Relaxed structures from a DFT study of a single Rh adatom at a B step (with a triangular microfacet), with Bi in every second site of its edge, of Rh(111)

They can include metastable forms and reference structures, such as a clean host or a free molecule. Learned potentials proposed many of the starting structures, and made any amorphous part.

A clean slab (Bi2Rh94, net moment 5.2 μB), relaxed in r2SCAN+rVV10 with the first 48 atoms held:
96
Lattice="10.7147 0 0 0 12.564 0 0 0 24.8" pbc="T T F"
Rh 0.001 4.569 2
Rh 2.679 4.569 2
Rh 5.358 4.569 2
Rh 8.037 4.569 2
Rh 1.34 6.853 2.404
Rh 4.019 6.853 2.404
Rh 6.697 6.853 2.404
Rh 9.376 6.853 2.404
Rh 0.001 9.137 2.808
Rh 2.679 9.137 2.808
Rh 5.358 9.137 2.808
Rh 8.037 9.137 2.808
Rh 1.34 11.422 3.212
Rh 4.019 11.422 3.212
Rh 6.697 11.422 3.212
Rh 9.376 11.422 3.212
Rh 0.001 1.142 3.615
Rh 2.679 1.142 3.615
Rh 5.358 1.142 3.615
Rh 8.037 1.142 3.615
Rh 1.34 3.427 4.019
Rh 4.019 3.427 4.019
Rh 6.697 3.427 4.019
Rh 9.376 3.427 4.019
Rh 0.001 5.711 4.423
Rh 2.679 5.711 4.423
Rh 5.358 5.711 4.423
Rh 8.037 5.711 4.423
Rh 1.34 7.995 4.827
Rh 4.019 7.995 4.827
Rh 6.697 7.995 4.827
Rh 9.376 7.995 4.827
Rh 0.001 10.28 5.231
Rh 2.679 10.28 5.231
Rh 5.358 10.28 5.231
Rh 8.037 10.28 5.231
Rh 1.34 0 5.634
Rh 4.019 0 5.634
Rh 6.697 0 5.634
Rh 9.376 0 5.634
Rh 0.001 2.284 6.038
Rh 2.679 2.284 6.038
Rh 5.358 2.284 6.038
Rh 8.037 2.284 6.038
Rh 1.34 4.569 6.442
Rh 4.019 4.569 6.442
Rh 6.697 4.569 6.442
Rh 9.376 4.569 6.442
Rh -0.001 6.847 6.826
Rh 2.681 6.847 6.826
Rh 5.357 6.847 6.826
Rh 8.038 6.847 6.826
Rh 1.34 9.135 7.225
Rh 4.019 9.124 7.243
Rh 6.697 9.135 7.225
Rh 9.376 9.124 7.243
Rh -0.001 11.413 7.625
Rh 2.681 11.413 7.625
Rh 5.356 11.413 7.625
Rh 8.038 11.413 7.625
Rh 1.34 1.124 8.034
Rh 4.019 1.129 8.043
Rh 6.697 1.124 8.034
Rh 9.376 1.129 8.043
Rh -0.001 3.409 8.427
Rh 2.68 3.409 8.427
Rh 5.357 3.409 8.427
Rh 8.038 3.409 8.427
Rh 1.34 5.709 8.827
Rh 4.019 5.709 8.841
Rh 6.697 5.709 8.827
Rh 9.376 5.709 8.841
Rh 0.009 8.025 9.278
Rh 2.671 8.025 9.278
Rh 5.366 8.025 9.278
Rh 8.028 8.025 9.278
Rh 1.34 10.304 9.633
Rh 4.019 10.29 9.623
Rh 6.697 10.304 9.633
Rh 9.376 10.29 9.623
Rh 0.002 12.56 10.026
Rh 2.678 12.56 10.026
Rh 5.359 12.56 10.026
Rh 8.035 12.56 10.026
Rh 1.34 2.254 10.423
Rh 4.019 2.287 10.417
Rh 6.697 2.254 10.423
Rh 9.376 2.287 10.417
Rh 0.025 4.504 10.813
Rh 2.655 4.504 10.813
Rh 5.383 4.504 10.813
Rh 8.012 4.504 10.813
Rh 1.34 6.78 11.185
Rh 6.697 6.78 11.185
Bi 4.019 6.923 11.583
Bi 9.376 6.923 11.583

A clean slab (Bi2Rh94), relaxed in PBEsol with the first 48 atoms held:
96
Lattice="10.692 0 0 0 12.5375 0 0 0 24.7477" pbc="T T F"
Rh 0.001 4.559 1.996
Rh 2.674 4.559 1.996
Rh 5.347 4.559 1.996
Rh 8.02 4.559 1.996
Rh 1.337 6.839 2.399
Rh 4.01 6.839 2.399
Rh 6.683 6.839 2.399
Rh 9.356 6.839 2.399
Rh 0.001 9.118 2.802
Rh 2.674 9.118 2.802
Rh 5.347 9.118 2.802
Rh 8.02 9.118 2.802
Rh 1.337 11.398 3.205
Rh 4.01 11.398 3.205
Rh 6.683 11.398 3.205
Rh 9.356 11.398 3.205
Rh 0.001 1.14 3.608
Rh 2.674 1.14 3.608
Rh 5.347 1.14 3.608
Rh 8.02 1.14 3.608
Rh 1.337 3.419 4.011
Rh 4.01 3.419 4.011
Rh 6.683 3.419 4.011
Rh 9.356 3.419 4.011
Rh 0.001 5.699 4.414
Rh 2.674 5.699 4.414
Rh 5.347 5.699 4.414
Rh 8.02 5.699 4.414
Rh 1.337 7.978 4.817
Rh 4.01 7.978 4.817
Rh 6.683 7.978 4.817
Rh 9.356 7.978 4.817
Rh 0.001 10.258 5.22
Rh 2.674 10.258 5.22
Rh 5.347 10.258 5.22
Rh 8.02 10.258 5.22
Rh 1.337 0 5.622
Rh 4.01 0 5.622
Rh 6.683 0 5.622
Rh 9.356 0 5.622
Rh 0.001 2.28 6.026
Rh 2.674 2.28 6.026
Rh 5.347 2.28 6.026
Rh 8.02 2.28 6.026
Rh 1.337 4.559 6.429
Rh 4.01 4.559 6.429
Rh 6.683 4.559 6.429
Rh 9.356 4.559 6.429
Rh -0.001 6.833 6.808
Rh 2.675 6.833 6.808
Rh 5.345 6.833 6.808
Rh 8.021 6.833 6.808
Rh 1.337 9.115 7.206
Rh 4.01 9.105 7.221
Rh 6.683 9.115 7.206
Rh 9.356 9.105 7.221
Rh 2.675 11.392 7.605
Rh 5.345 11.392 7.605
Rh 8.021 11.392 7.605
Rh 10.691 11.392 7.605
Rh 1.337 1.123 8.014
Rh 4.01 1.127 8.022
Rh 6.683 1.123 8.014
Rh 9.356 1.127 8.022
Rh -0.001 3.401 8.41
Rh 2.675 3.401 8.41
Rh 5.345 3.401 8.41
Rh 8.021 3.401 8.41
Rh 1.337 5.696 8.81
Rh 4.01 5.698 8.824
Rh 6.683 5.696 8.81
Rh 9.356 5.698 8.824
Rh 0.01 8.009 9.254
Rh 2.664 8.009 9.254
Rh 5.356 8.009 9.254
Rh 8.01 8.009 9.254
Rh 1.337 10.285 9.601
Rh 4.01 10.272 9.595
Rh 6.683 10.285 9.601
Rh 9.356 10.272 9.595
Rh 0.001 12.535 9.997
Rh 2.673 12.535 9.997
Rh 5.347 12.535 9.997
Rh 8.019 12.535 9.997
Rh 1.337 2.245 10.393
Rh 6.683 2.245 10.393
Rh 4.01 2.279 10.389
Rh 9.356 2.279 10.389
Rh 0.026 4.49 10.786
Rh 2.648 4.49 10.786
Rh 5.372 4.49 10.786
Rh 7.994 4.49 10.786
Rh 1.337 6.761 11.157
Rh 6.683 6.761 11.157
Bi 4.01 6.9 11.556
Bi 9.356 6.9 11.556

A clean slab (Bi2Rh94), relaxed in RPBE with the first 48 atoms held:
96
Lattice="10.9002 0 0 0 12.7817 0 0 0 25.2295" pbc="T T F"
Rh 0.001 4.648 2.035
Rh 2.726 4.648 2.035
Rh 5.451 4.648 2.035
Rh 8.176 4.648 2.035
Rh 1.363 6.972 2.445
Rh 4.088 6.972 2.445
Rh 6.813 6.972 2.445
Rh 9.538 6.972 2.445
Rh 0.001 9.296 2.856
Rh 2.726 9.296 2.856
Rh 5.451 9.296 2.856
Rh 8.176 9.296 2.856
Rh 1.363 11.62 3.267
Rh 4.088 11.62 3.267
Rh 6.813 11.62 3.267
Rh 9.538 11.62 3.267
Rh 0.001 1.162 3.678
Rh 2.726 1.162 3.678
Rh 5.451 1.162 3.678
Rh 8.176 1.162 3.678
Rh 1.363 3.486 4.089
Rh 4.088 3.486 4.089
Rh 6.813 3.486 4.089
Rh 9.538 3.486 4.089
Rh 0.001 5.81 4.5
Rh 2.726 5.81 4.5
Rh 5.451 5.81 4.5
Rh 8.176 5.81 4.5
Rh 1.363 8.134 4.91
Rh 4.088 8.134 4.91
Rh 6.813 8.134 4.91
Rh 9.538 8.134 4.91
Rh 0.001 10.458 5.321
Rh 2.726 10.458 5.321
Rh 5.451 10.458 5.321
Rh 8.176 10.458 5.321
Rh 1.363 0 5.732
Rh 4.088 0 5.732
Rh 6.813 0 5.732
Rh 9.538 0 5.732
Rh 0.001 2.324 6.143
Rh 2.726 2.324 6.143
Rh 5.451 2.324 6.143
Rh 8.176 2.324 6.143
Rh 1.363 4.648 6.554
Rh 4.088 4.648 6.554
Rh 6.813 4.648 6.554
Rh 9.538 4.648 6.554
Rh 2.728 6.965 6.937
Rh 5.449 6.965 6.937
Rh 8.178 6.965 6.937
Rh 10.899 6.965 6.937
Rh 1.363 9.291 7.341
Rh 6.813 9.291 7.341
Rh 4.088 9.28 7.359
Rh 9.538 9.28 7.359
Rh 2.728 11.613 7.746
Rh 5.449 11.613 7.746
Rh 8.178 11.613 7.746
Rh 10.899 11.613 7.746
Rh 1.363 1.144 8.167
Rh 4.088 1.149 8.176
Rh 6.813 1.144 8.167
Rh 9.538 1.149 8.176
Rh -0.001 3.467 8.57
Rh 2.727 3.467 8.57
Rh 5.449 3.467 8.57
Rh 8.177 3.467 8.57
Rh 1.363 5.808 8.978
Rh 4.088 5.809 8.993
Rh 6.813 5.808 8.978
Rh 9.538 5.809 8.993
Rh 0.009 8.165 9.436
Rh 2.717 8.165 9.436
Rh 5.459 8.165 9.436
Rh 8.167 8.165 9.436
Rh 1.363 10.486 9.782
Rh 4.088 10.472 9.776
Rh 6.813 10.486 9.782
Rh 9.538 10.472 9.776
Rh 0.002 12.779 10.189
Rh 2.724 12.779 10.189
Rh 5.452 12.779 10.189
Rh 8.175 12.779 10.189
Rh 1.363 2.287 10.593
Rh 4.088 2.326 10.59
Rh 6.813 2.287 10.593
Rh 9.538 2.326 10.59
Rh 0.026 4.577 10.994
Rh 2.701 4.577 10.994
Rh 5.476 4.577 10.994
Rh 8.151 4.577 10.994
Rh 1.363 6.89 11.373
Rh 6.813 6.89 11.373
Bi 4.088 7.035 11.79
Bi 9.538 7.035 11.79
